Relaxed point defects in SrCa4O5 (I4/m)

Each is one defect in a periodic cell, named by the atoms that it adds and removes. Nearby atoms may have rearranged, and its site needn't be the most stable one. Unless it was free, the lattice is the bulk crystal's, which may come from another functional.

Ca in place of one O atom (Ca33O39Sr8, charge -3, atomic moments summing to 0.5 μB), loosely relaxed in r2SCAN:
80
Lattice="-7.699 7.699 0 -7.699 -7.699 0 -7.699 0 9.7716" pbc="T T T"
Ca -6.2 -4.664 0.034
O -6.908 -2.381 0.002
Ca -12.359 -1.5 0.036
Sr -7.699 -0.002 0.017
Ca -3.035 1.498 0.039
Ca -9.201 4.659 0.037
O -10.841 -6.212 2.446
Ca -8.521 -5.23 2.437
Sr -11.547 -3.852 2.444
O -9.182 -2.982 2.449
Ca -6.931 -2.322 2.441
O -12.256 -1.491 2.445
O -4.718 -1.487 2.445
Ca -10.019 -0.767 2.44
Ca -15.398 -0.006 2.442
O -7.699 -0.002 2.445
Ca -12.916 0.825 2.441
Ca -5.379 0.765 2.445
O -10.678 1.485 2.446
Ca -8.464 2.318 2.444
O -6.214 2.979 2.442
Sr -11.549 3.849 2.444
O -9.19 4.555 2.437
Ca -10.18 6.87 2.446
Ca -14.574 -2.473 2.45
O -13.905 3.142 2.454
Ca -10.736 -6.201 4.856
Ca -13.856 -4.64 4.901
O -11.548 -3.851 4.891
Ca -9.241 -3.064 4.899
O -6.906 -2.382 4.894
Ca -12.361 -1.501 4.854
O -10.079 -0.794 4.889
Sr -7.698 0 4.875
O -5.317 0.789 4.889
Ca -10.758 1.541 4.901
O -8.489 2.378 4.884
Ca -13.895 3.037 4.854
O -11.547 3.848 4.891
Ca -9.196 4.661 4.859
Ca -12.337 6.156 4.901
O -14.563 -2.451 4.966
O -17.843 -0.832 4.957
Sr -15.4 -0.007 5.019
O -12.954 0.834 4.962
O -16.229 2.443 4.963
Ca -13.058 -6.927 7.325
O -13.921 -4.677 7.331
Sr -11.551 -3.85 7.33
O -16.874 -3.025 7.332
O -9.175 -3.031 7.33
Ca -14.624 -2.342 7.333
O -12.37 -1.475 7.336
Ca -17.736 -0.775 7.332
Ca -10.038 -0.775 7.323
O -7.697 -0.004 7.273
Ca -13.057 0.771 7.334
O -18.425 1.476 7.333
O -10.725 1.472 7.328
Ca -16.171 2.334 7.332
Ca -8.472 2.339 7.323
O -13.921 3.027 7.333
Sr -11.545 3.847 7.329
Ca -14.624 5.361 7.326
O -12.369 6.22 7.33
O -15.398 0.001 7.391
Sr -7.695 0.002 9.646
O -16.23 -5.252 9.693
O -10.141 -0.837 9.696
O -20.651 0.829 9.701
O -14.566 5.251 9.696
O -11.548 -3.852 9.768
Ca -16.939 -3.064 9.763
Ca -12.337 -1.546 9.763
O -17.779 -0.793 9.768
O -13.015 0.79 9.768
Ca -18.457 1.539 9.762
O -16.19 2.379 9.764
Ca -13.854 3.059 9.765
O -11.549 3.849 9.768
